Relaxed structures from a DFT study of an O vacancy holding one H in amorphous In-Zn oxide (In:Zn = 1:1)

They can include metastable forms and reference structures, such as a clean host or a free molecule. Learned potentials proposed many of the starting structures, and made any amorphous part.

A periodic cell (HIn36O89Zn36, charge +1), relaxed in HSE06:
162
Lattice="12.7732 0 0 0 12.7732 0 0 0 12.7732" pbc="T T T"
O 10.897 9.518 0.047
O 5.081 8.792 0.243
O 8.935 5.243 0.304
O 2.059 0.394 0.401
O 7.202 0.914 0.418
Zn 9.852 6.958 0.355
Zn 3.53 11.9 0.401
Zn 1.844 9.492 0.474
Zn 6.63 11.834 0.496
O 4.152 3.029 0.554
O 0.912 7.844 0.574
In 0.247 12.068 0.649
O 11.878 4.108 1.03
O 3.121 5.853 1.045
O 8.248 8.051 1.04
O 6.122 5.733 1.093
In 9.214 9.944 1.093
Zn 9.059 1.049 1.247
Zn 5.816 1.989 1.215
Zn 0.101 2.496 1.168
Zn 12.048 8.687 1.395
O 3.127 10.388 1.585
O 4.564 0.436 1.726
O 9.177 11.972 1.742
O 12.212 0.782 1.782
Zn 4.747 4.594 1.846
O 0.408 10.356 1.797
O 9.195 2.913 1.91
Zn 7.735 4.429 1.935
O 10.997 7.111 1.925
O 1.726 3.291 2.034
In 2.843 1.542 2.096
Zn 1.927 6.982 2.051
In 4.918 9.544 2.242
Zn 6.96 7.08 2.268
Zn 11.888 5.396 2.416
O 6.485 11.038 2.413
O 6.192 3.267 2.651
O 0.766 5.934 3.249
O 5.43 7.86 3.211
O 9.459 9.483 3.318
Zn 5.07 12.203 3.254
O 8.124 5.967 3.408
In 1.949 10.418 3.395
In 8.404 11.329 3.505
O 2.237 8.281 3.557
O 1.806 0.463 3.697
O 3.991 4.92 3.665
In 9.917 7.171 3.729
In 12.436 0.229 3.824
In 10.066 3.089 3.773
In 1.977 4.39 3.868
O 3.989 10.725 3.932
O 10.814 4.991 4.09
In 4.796 2.903 4.231
O 10.613 12.074 4.317
O 11.753 2.095 4.447
O 11.718 8.194 4.384
In 4.131 6.957 4.557
O 0.328 10.983 4.651
O 5.526 0.515 4.792
In 11.07 10.086 4.761
In 0.761 7.409 4.929
O 8.818 2.017 4.989
H 4.704 0.627 5.277
Zn 7.71 5.855 5.381
O 2.405 6.178 5.497
O 8.197 11.679 5.458
O 1.477 3.431 5.644
Zn 9.676 0.4 5.656
In 2.346 1.129 5.663
O 5.815 6.368 5.739
O 9.46 6.748 5.777
Zn 4.178 10.518 5.807
Zn 7.499 2.814 6.09
O 5.509 3.158 6.127
Zn 10.846 5.373 6.102
O 4.088 8.542 6.185
Zn 6.559 12.375 6.179
In 12.395 2.681 6.353
O 2.732 11.737 6.432
Zn 0.914 10.967 6.538
O 0.493 0.842 6.609
O 12.595 6.212 6.61
O 5.921 10.578 6.604
O 0.955 8.887 6.695
O 10.155 9.785 6.684
O 7.654 4.589 6.912
Zn 5.859 8.011 6.864
Zn 8.12 10.217 6.851
In 1.61 5.12 7.139
O 7.068 1.158 7.22
O 10.879 3.731 7.173
In 5.423 4.948 7.282
Zn 9.544 7.929 7.286
O 3.402 1.548 7.433
O 10.243 0.156 7.491
O 7.626 8.373 7.587
In 2.783 8.598 7.739
Zn 10.803 11.092 8.023
O 3.417 4.656 8.111
In 12.635 7.765 8.111
In 5.359 1.786 8.213
O 12.763 11.225 8.24
Zn 3.055 12.334 8.284
O 0.845 3.532 8.448
Zn 0.148 0.474 8.502
In 8.515 0.527 8.537
O 5.244 6.826 8.527
O 1.831 6.905 8.544
Zn 5.806 10.744 8.523
O 7.788 11.298 8.483
Zn 2.677 2.85 8.707
Zn 7.806 4.173 8.848
O 10.727 7.479 8.776
O 4.907 12.445 8.766
Zn 10.517 2.984 8.928
O 5.839 3.717 8.986
O 2.994 10.091 9.104
O 8.707 2.498 9.36
In 7.085 7.565 9.532
O 1.738 0.029 9.666
O 11.792 1.594 9.66
In 3.527 6.118 9.676
O 8.294 5.748 9.856
O 10.396 10.802 9.937
O 5.977 9.523 9.991
Zn 10.196 6.013 10.127
O 0.147 8.768 10.112
In 1.055 10.79 10.088
O 6.148 1.454 10.311
O 3.433 2.207 10.38
In 0.112 3.609 10.41
In 8.252 10.639 10.394
O 10.9 4.189 10.583
O 8.659 8.595 10.617
Zn 5.079 12.746 10.645
O 8.747 12.76 10.585
In 10.79 8.901 10.751
In 10.814 0.166 10.891
In 5.13 3.241 11.062
O 1.284 5.255 11.104
O 3.19 7.658 11.122
In 4.145 9.605 11.056
Zn 2.043 1.131 11.277
O 4.081 5.009 11.336
In 7.94 1.806 11.354
O 6.369 6.977 11.408
In 0.704 7.17 11.403
O 12.477 11.931 11.494
O 11.204 6.97 11.565
O 2.318 10.528 11.741
Zn 7.436 5.418 11.823
O 1.002 2.673 12.042
O 6.977 3.544 11.976
O 4.996 11.519 12.008
O 9.959 1.683 12.266
Zn 7.03 8.607 12.335
O 7.742 10.491 12.421
In 4.624 6.741 12.594
In 10.235 3.712 12.707
In 2.444 4.194 12.656

A periodic cell (HIn36O89Zn36, charge +1), relaxed in r2SCAN:
162
Lattice="12.7732 0 0 0 12.7732 0 0 0 12.7732" pbc="T T T"
O 10.831 9.435 0.079
O 5.042 8.77 0.21
O 8.931 5.298 0.3
Zn 9.858 7.031 0.318
O 2.071 0.434 0.392
O 7.254 0.895 0.352
O 4.177 2.955 0.472
Zn 1.814 9.515 0.474
Zn 6.669 11.829 0.473
Zn 3.559 11.983 0.454
O 0.921 7.84 0.604
In 0.25 12.113 0.686
O 11.902 4.204 0.914
Zn 5.855 1.92 1.132
Zn 12.765 2.506 1.101
O 8.217 8.043 1.077
Zn 9.125 1.085 1.217
O 6.073 5.651 1.194
O 3.17 5.752 1.196
In 9.179 9.968 1.184
Zn 12.047 8.713 1.442
O 3.107 10.431 1.567
O 9.242 12.027 1.714
O 4.573 0.499 1.818
O 12.224 0.82 1.842
O 0.4 10.359 1.803
O 9.284 2.942 1.873
O 1.599 3.337 1.867
Zn 4.765 4.383 1.864
Zn 7.816 4.456 1.888
O 10.982 7.138 1.907
Zn 1.952 6.985 2.044
In 2.872 1.689 2.052
In 4.924 9.593 2.179
Zn 6.95 7.06 2.275
O 6.495 10.962 2.275
Zn 11.881 5.424 2.35
O 6.393 3.181 2.566
O 5.375 7.848 3.123
O 0.764 5.938 3.209
O 3.781 3.394 3.376
O 8.117 5.975 3.425
O 9.367 9.619 3.364
In 1.989 10.476 3.386
Zn 5.241 12.3 3.351
In 8.284 11.601 3.486
H 6.9 0.306 3.626
O 2.279 8.315 3.575
O 1.93 0.619 3.712
In 9.915 7.217 3.719
In 10.115 3.139 3.771
In 1.936 4.308 3.792
In 12.543 0.354 3.927
O 4.065 10.75 3.909
O 10.829 5.076 4.044
In 5.455 2.532 4.287
O 11.734 8.302 4.288
O 11.863 2.256 4.43
O 10.672 12.22 4.352
In 4.097 7.289 4.605
O 0.379 11.063 4.619
In 11.021 10.194 4.696
In 0.742 7.407 4.859
O 4.8 0.649 4.997
O 8.851 2.13 5.05
O 2.561 6.051 5.238
Zn 7.71 5.913 5.383
O 8.186 11.815 5.521
O 1.546 3.49 5.641
Zn 9.674 0.465 5.684
In 2.658 0.844 5.69
O 5.774 6.409 5.684
O 9.486 6.775 5.772
Zn 4.234 10.595 5.79
Zn 6.398 12.56 5.934
Zn 10.866 5.373 6.062
O 5.595 3.202 6.188
Zn 7.678 2.938 6.291
O 4.125 8.632 6.261
In 12.534 2.691 6.389
O 0.594 0.785 6.502
O 12.66 6.224 6.505
O 5.966 10.713 6.545
Zn 0.857 10.967 6.515
O 2.731 11.597 6.542
O 0.968 8.885 6.631
O 10.138 9.821 6.644
Zn 8.079 10.297 6.775
Zn 5.878 8.003 6.906
O 7.674 4.735 6.985
In 1.7 5.146 7.027
O 10.904 3.73 7.102
O 7.063 1.185 7.156
In 5.417 5.001 7.29
Zn 9.533 7.987 7.261
O 10.287 0.188 7.512
O 3.377 1.532 7.523
O 7.62 8.42 7.575
In 2.758 8.713 7.778
Zn 10.785 11.09 7.998
O 3.427 4.669 8.108
In 12.641 7.761 8.064
In 5.354 1.797 8.188
O 12.748 11.216 8.224
Zn 0.149 0.469 8.407
O 0.827 3.566 8.355
Zn 3.067 12.275 8.394
In 8.488 0.492 8.481
O 5.234 6.847 8.543
O 1.861 6.928 8.456
Zn 5.84 10.746 8.475
O 7.805 11.266 8.49
Zn 2.636 2.869 8.698
O 10.727 7.475 8.726
Zn 10.495 2.984 8.835
O 4.934 12.433 8.783
Zn 7.777 4.207 8.921
O 5.833 3.743 9.001
O 2.982 10.159 9.17
O 8.685 2.503 9.284
In 7.07 7.595 9.55
O 11.811 1.619 9.576
O 1.691 0.051 9.666
In 3.473 6.111 9.704
O 8.298 5.78 9.88
O 10.428 10.808 9.926
O 5.94 9.528 9.964
Zn 10.214 6.033 10.075
O 0.156 8.769 10.081
In 0.998 10.819 10.122
O 6.113 1.465 10.309
In 0.094 3.598 10.335
O 3.316 2.344 10.421
In 8.286 10.639 10.4
O 8.753 0.002 10.55
O 10.869 4.2 10.496
O 8.676 8.578 10.606
Zn 5.172 12.676 10.654
In 10.833 0.198 10.84
In 10.808 8.901 10.754
O 1.319 5.249 11.027
In 5.105 3.241 11.075
In 4.118 9.605 11.085
O 3.107 7.648 11.156
Zn 2.016 1.142 11.27
In 7.957 1.824 11.304
O 4.077 5.035 11.387
In 0.739 7.181 11.402
O 6.364 6.976 11.45
O 11.231 6.951 11.536
O 12.45 11.931 11.53
Zn 7.459 5.431 11.788
O 2.29 10.556 11.758
O 0.907 2.649 11.997
O 6.999 3.565 11.953
O 4.998 11.515 12.055
O 9.991 1.721 12.215
Zn 7.025 8.608 12.362
O 7.757 10.464 12.411
In 10.239 3.771 12.627
In 2.393 4.161 12.637
In 4.623 6.695 12.672

A periodic cell (HIn36O89Zn36, charge +1), relaxed in HSE06:
162
Lattice="12.7732 0 0 0 12.7732 0 0 0 12.7732" pbc="T T T"
O 10.796 9.412 0.08
O 5.025 8.76 0.211
O 7.238 0.898 0.337
O 8.937 5.295 0.301
Zn 9.845 7.044 0.334
O 2.079 0.436 0.389
O 4.171 2.968 0.453
Zn 1.813 9.515 0.467
Zn 6.657 11.825 0.462
Zn 3.562 11.981 0.48
O 0.922 7.837 0.588
In 0.275 12.111 0.676
O 11.879 4.173 0.933
Zn 5.843 1.922 1.128
Zn 0.018 2.505 1.086
O 8.198 8.066 1.077
Zn 9.087 1.09 1.224
O 6.07 5.662 1.19
O 3.175 5.767 1.166
In 9.168 9.977 1.184
Zn 12.042 8.703 1.41
O 3.102 10.419 1.574
O 9.2 12.025 1.734
O 4.549 0.521 1.826
O 12.268 0.808 1.835
Zn 4.763 4.389 1.849
O 0.402 10.358 1.778
O 9.273 2.941 1.901
O 1.61 3.354 1.862
Zn 7.816 4.458 1.907
O 10.977 7.133 1.923
In 2.86 1.707 2.049
Zn 1.938 6.967 2.033
In 4.907 9.572 2.175
Zn 6.939 7.067 2.28
O 6.449 10.957 2.266
Zn 11.873 5.412 2.355
O 6.373 3.177 2.565
O 5.351 7.849 3.14
O 0.762 5.928 3.212
Zn 5.183 12.282 3.344
O 3.77 3.422 3.37
O 8.119 5.994 3.43
O 9.35 9.638 3.358
In 1.973 10.42 3.377
In 8.221 11.574 3.478
H 6.898 0.29 3.631
O 2.258 8.294 3.574
O 1.93 0.702 3.738
In 9.929 7.188 3.734
In 10.123 3.118 3.78
In 1.932 4.311 3.798
In 12.564 0.353 3.912
O 4.031 10.723 3.912
O 10.82 5.056 4.051
In 5.42 2.533 4.269
O 11.721 8.307 4.308
O 11.864 2.238 4.43
O 10.725 12.213 4.371
In 4.095 7.291 4.63
O 0.409 11.066 4.6
In 10.992 10.193 4.69
In 0.729 7.399 4.856
O 4.801 0.649 4.978
O 8.873 2.131 5.065
O 2.554 6.07 5.239
Zn 7.71 5.919 5.394
O 8.194 11.804 5.503
O 1.509 3.551 5.645
Zn 9.682 0.445 5.672
In 2.673 0.813 5.699
O 5.765 6.403 5.692
O 9.494 6.769 5.777
Zn 4.245 10.584 5.79
Zn 6.412 12.571 5.927
O 5.62 3.207 6.143
Zn 10.878 5.367 6.072
Zn 7.668 2.922 6.287
O 4.123 8.625 6.286
In 12.543 2.688 6.372
O 0.623 0.812 6.528
O 12.67 6.238 6.51
Zn 0.857 10.966 6.506
O 2.736 11.589 6.548
O 0.956 8.881 6.635
O 10.135 9.83 6.642
O 5.966 10.736 6.556
Zn 8.072 10.31 6.791
Zn 5.875 7.973 6.932
O 7.672 4.724 6.983
In 1.701 5.163 7.035
O 10.946 3.727 7.116
O 7.053 1.179 7.177
In 5.43 4.972 7.275
Zn 9.535 7.997 7.258
O 10.267 0.185 7.516
O 3.404 1.544 7.498
O 7.619 8.423 7.585
In 2.733 8.729 7.769
Zn 10.789 11.098 8.003
O 3.438 4.694 8.09
In 12.648 7.757 8.067
In 5.354 1.766 8.218
O 12.753 11.22 8.222
Zn 0.167 0.472 8.419
O 0.855 3.588 8.386
Zn 3.063 12.257 8.402
In 8.489 0.5 8.488
O 5.279 6.807 8.548
O 1.873 6.939 8.457
Zn 5.849 10.758 8.492
O 7.806 11.277 8.519
Zn 2.662 2.88 8.678
O 10.744 7.468 8.715
Zn 10.512 2.974 8.843
O 4.919 12.429 8.807
Zn 7.773 4.208 8.921
O 5.829 3.716 8.979
O 2.954 10.152 9.165
O 8.696 2.505 9.283
O 11.822 1.618 9.592
In 7.081 7.601 9.558
O 1.692 0.038 9.679
In 3.519 6.134 9.677
O 8.302 5.784 9.879
O 10.445 10.791 9.932
O 5.899 9.5 9.954
Zn 10.219 6.031 10.077
O 0.154 8.764 10.083
In 0.987 10.819 10.121
O 6.137 1.457 10.312
In 0.106 3.623 10.342
O 3.386 2.282 10.372
In 8.332 10.655 10.407
O 8.792 0.014 10.547
O 10.887 4.198 10.508
O 8.676 8.595 10.592
Zn 5.146 12.703 10.672
In 10.805 8.892 10.752
In 10.847 0.227 10.855
In 5.113 3.248 11.055
O 1.293 5.261 11.073
O 3.128 7.641 11.134
In 4.105 9.602 11.077
Zn 2.041 1.155 11.26
In 7.961 1.824 11.299
O 4.072 5.031 11.354
O 6.37 6.98 11.449
In 0.737 7.187 11.394
O 11.229 6.962 11.534
O 12.435 11.93 11.54
O 2.28 10.537 11.742
Zn 7.468 5.434 11.787
O 6.998 3.566 11.917
O 0.948 2.669 11.977
O 4.979 11.518 12.057
O 9.976 1.736 12.225
Zn 7.01 8.625 12.358
O 7.764 10.478 12.397
In 10.233 3.773 12.633
In 2.403 4.184 12.637
In 4.631 6.69 12.647
